Relaxed crystal structures

K3NdV2O8 (P21/m), relaxed in r2SCAN:
{"group": "P2_1/m", "cell": {"a": 7.532, "b": 5.927, "c": 9.911, "beta": 90.73}, "sites": [["K", "2e", 0.0052, 0.25, 0.191], ["K", "2e", 0.3129, 0.25, 0.9198], ["K", "2e", 0.8643, 0.25, 0.5876], ["Nd", "2e", 0.507, 0.25, 0.2921], ["V", "2e", 0.3061, 0.25, 0.5762], ["V", "2e", 0.7416, 0.25, 0.9135], ["O", "2e", 0.2089, 0.25, 0.4195], ["O", "2e", 0.5265, 0.25, 0.5437], ["O", "2e", 0.6726, 0.25, 0.0779], ["O", "2e", 0.9636, 0.25, 0.9073], ["O", "4f", 0.2496, 0.0129, 0.6651], ["O", "4f", 0.3386, 0.5127, 0.1672]]}

K3ScV2O8 (P-3m1), relaxed in r2SCAN:
{"group": "P-3m1", "cell": {"a": 5.755, "c": 7.42}, "sites": [["Sc", "1a", 0, 0, 0], ["K", "1b", 0, 0, 0.5], ["K", "2d", "1/3", "2/3", 0.8171], ["V", "2d", "1/3", "2/3", 0.2502], ["O", "2d", "1/3", "2/3", 0.4718], ["O", "6i", 0.1704, 0.8296, 0.168]]}

Na3ScV2O8 (Pnnm), relaxed in r2SCAN:
{"group": "Pnnm", "cell": {"a": 6.944, "b": 9.05, "c": 5.726}, "sites": [["Na", "2a", 0, 0, 0], ["Na", "4g", 0.2671, 0.3202, 0], ["Sc", "2d", 0, 0.5, 0.5], ["V", "4g", 0.2286, 0.6545, 0], ["O", "4g", 0.0358, 0.7584, 0], ["O", "4g", 0.4252, 0.7717, 0], ["O", "8h", 0.2204, 0.5415, 0.2466]]}

Na3InV2O8 (Pnnm), relaxed in r2SCAN:
{"group": "Pnnm", "cell": {"a": 6.99, "b": 9.078, "c": 5.771}, "sites": [["Na", "2a", 0, 0, 0], ["Na", "4g", 0.2634, 0.3192, 0], ["In", "2d", 0, 0.5, 0.5], ["V", "4g", 0.2313, 0.6528, 0], ["O", "4g", 0.0401, 0.7566, 0], ["O", "4g", 0.4292, 0.7665, 0], ["O", "8h", 0.2255, 0.5395, 0.2446]]}

K3V2AsO8 (P1), relaxed in r2SCAN:
{"group": "P1", "cell": {"a": 5.788, "b": 5.65, "c": 7.781, "alpha": 89.17, "beta": 90.45, "gamma": 116.32}, "sites": [["As", "1a", 0.07, 0.035, 0.015], ["K", "1a", -0.0035, 0.0163, 0.516], ["K", "1a", 0.2881, 0.6741, 0.752], ["K", "1a", 0.6794, 0.2987, 0.2555], ["V", "1a", 0.3108, 0.6346, 0.24], ["V", "1a", 0.6298, 0.3196, 0.7731], ["O", "1a", 0.1466, 0.6105, 0.417], ["O", "1a", 0.6118, 0.1579, 0.5915], ["O", "1a", 0.2592, 0.8493, 0.0931], ["O", "1a", 0.2101, 0.2952, 0.1717], ["O", "1a", 0.6209, 0.7618, 0.2844], ["O", "1a", 0.8243, 0.2726, 0.9176], ["O", "1a", 0.7431, 0.6426, 0.7349], ["O", "1a", 0.2857, 0.1897, 0.8437]]}

K3GaV2O8 (C2), relaxed in r2SCAN:
{"group": "C2", "cell": {"a": 9.362, "b": 6.235, "c": 7.678, "beta": 96.56}, "sites": [["K", "2a", 0, 0, 0], ["K", "4c", 0.179, 0.5048, 0.7249], ["V", "4c", 0.1768, 0.4573, 0.2536], ["Ga", "2b", 0, 0.0861, 0.5], ["O", "4c", 0.0594, 0.2601, 0.3269], ["O", "4c", 0.0968, 0.6942, 0.2431], ["O", "4c", 0.3369, 0.4557, 0.4007], ["O", "4c", 0.2147, 0.3767, 0.0587]]}

Li3InV2O8 (P1), relaxed in r2SCAN:
{"group": "P1", "cell": {"a": 8.734, "b": 8.898, "c": 8.745, "alpha": 109.35, "beta": 106.09, "gamma": 106.99}, "sites": [["In", "1a", 0.104, 0.281, 0.873], ["In", "1a", 0.854, 0.1065, 0.2853], ["In", "1a", 0.5733, 0.2114, 0.4775], ["Li", "1a", 0.2367, 0.8782, 0.1268], ["Li", "1a", 0.8574, 0.7074, 0.1538], ["Li", "1a", 0.0957, 0.8843, 0.7606], ["Li", "1a", 0.6981, 0.1284, 0.9108], ["Li", "1a", 0.4185, 0.6309, 0.2272], ["Li", "1a", 0.1816, 0.4546, 0.6339], ["Li", "1a", 0.5313, 0.4029, 0.8547], ["Li", "1a", 0.7753, 0.5682, 0.4136], ["Li", "1a", 0.3608, 0.7865, 0.5895], ["V", "1a", 0.4432, 0.2339, 0.082], ["V", "1a", 0.0376, 0.4676, 0.2501], ["V", "1a", 0.1866, 0.045, 0.5122], ["V", "1a", 0.5074, 0.7672, 0.9683], ["V", "1a", 0.9089, 0.5547, 0.7977], ["V", "1a", 0.7336, 0.934, 0.5612], ["O", "1a", 0.3457, 0.3802, 0.0781], ["O", "1a", 0.0369, 0.3541, 0.3852], ["O", "1a", 0.3178, 0.055, 0.3927], ["O", "1a", 0.6167, 0.6454, 0.0021], ["O", "1a", 0.916, 0.6511, 0.6645], ["O", "1a", 0.5996, 0.9629, 0.6597], ["O", "1a", 0.5427, 0.2347, 0.9454], ["O", "1a", 0.9008, 0.5631, 0.2655], ["O", "1a", 0.2084, 0.9136, 0.6029], ["O", "1a", 0.3983, 0.7753, 0.1014], ["O", "1a", 0.0318, 0.4328, 0.7615], ["O", "1a", 0.7303, 0.078, 0.4532], ["O", "1a", 0.6022, 0.31, 0.3013], ["O", "1a", 0.2425, 0.6175, 0.3286], ["O", "1a", 0.2371, 0.2499, 0.6744], ["O", "1a", 0.3688, 0.6794, 0.7519], ["O", "1a", 0.688, 0.4055, 0.73], ["O", "1a", 0.6559, 0.7261, 0.416], ["O", "1a", 0.2818, 0.0356, 0.0068], ["O", "1a", 0.9582, 0.3076, 0.0303], ["O", "1a", 0.9738, 0.9533, 0.3478], ["O", "1a", 0.6682, 0.9845, 0.0356], ["O", "1a", 0.9944, 0.705, 0.0086], ["O", "1a", 0.9469, 0.0126, 0.7176]]}

Li3InV2O8 (R3), relaxed in r2SCAN:
{"group": "R3", "cell": {"a": 14.265, "c": 9.532}, "sites": [["In", "9b", 0.0194, 0.2178, 0.418], ["Li", "9b", 0.0134, 0.1951, 0.0798], ["Li", "9b", 0.9772, 0.7859, 0.9176], ["Li", "9b", 0.9776, 0.7815, 0.5947], ["V", "9b", 0.2165, 0.2006, 0.249], ["V", "9b", 0.7878, 0.8083, 0.7594], ["O", "9b", 0.1013, 0.2166, 0.2443], ["O", "9b", 0.8857, 0.7759, 0.7543], ["O", "9b", 0.3265, 0.3224, 0.2516], ["O", "9b", 0.6651, 0.6828, 0.7631], ["O", "9b", 0.2091, 0.1294, 0.4047], ["O", "9b", 0.7928, 0.8787, 0.605], ["O", "9b", 0.2136, 0.133, 0.1051], ["O", "9b", 0.7995, 0.8804, 0.902]]}

Li3InV2O8 (R3), relaxed in r2SCAN:
{"group": "R3", "cell": {"a": 14.045, "c": 9.544}, "sites": [["In", "9b", 0.0509, 0.2412, 0.0846], ["Li", "9b", 0.9689, 0.7877, 0.903], ["Li", "9b", 0.0323, 0.2119, 0.4169], ["Li", "9b", 0.9789, 0.7804, 0.5729], ["V", "9b", 0.2309, 0.1912, 0.2442], ["V", "9b", 0.7981, 0.8143, 0.7355], ["O", "9b", 0.1089, 0.1973, 0.2584], ["O", "9b", 0.9071, 0.7979, 0.7306], ["O", "9b", 0.3313, 0.3192, 0.2231], ["O", "9b", 0.6891, 0.6775, 0.7363], ["O", "9b", 0.2562, 0.1346, 0.3915], ["O", "9b", 0.7928, 0.8805, 0.5927], ["O", "9b", 0.2171, 0.1151, 0.0951], ["O", "9b", 0.8, 0.8829, 0.8908]]}

Li3InV2O8 (C2/m), relaxed in r2SCAN:
{"group": "C2/m", "cell": {"a": 8.721, "b": 5.751, "c": 6.279, "beta": 90.32}, "sites": [["Li", "2a", 0, 0, 0], ["Li", "4i", 0.3395, 0, 0.7632], ["In", "2c", 0, 0, 0.5], ["V", "4i", 0.3564, 0, 0.2544], ["O", "4i", 0.2463, 0, 0.4798], ["O", "4i", 0.2464, 0, 0.0396], ["O", "8j", 0.0189, 0.2622, 0.7466]]}

Li3InV2O8 (P4332), relaxed in r2SCAN:
{"group": "P4_332", "cell": {"a": 8.357}, "sites": [["In", "4b", 0.625, 0.625, 0.625], ["Li", "12d", 0.125, 0.3939, 0.8561], ["V", "8c", 0.9999, 0.9999, 0.9999], ["O", "8c", 0.3662, 0.3662, 0.3662], ["O", "24e", 0.1287, 0.1321, 0.3709]]}
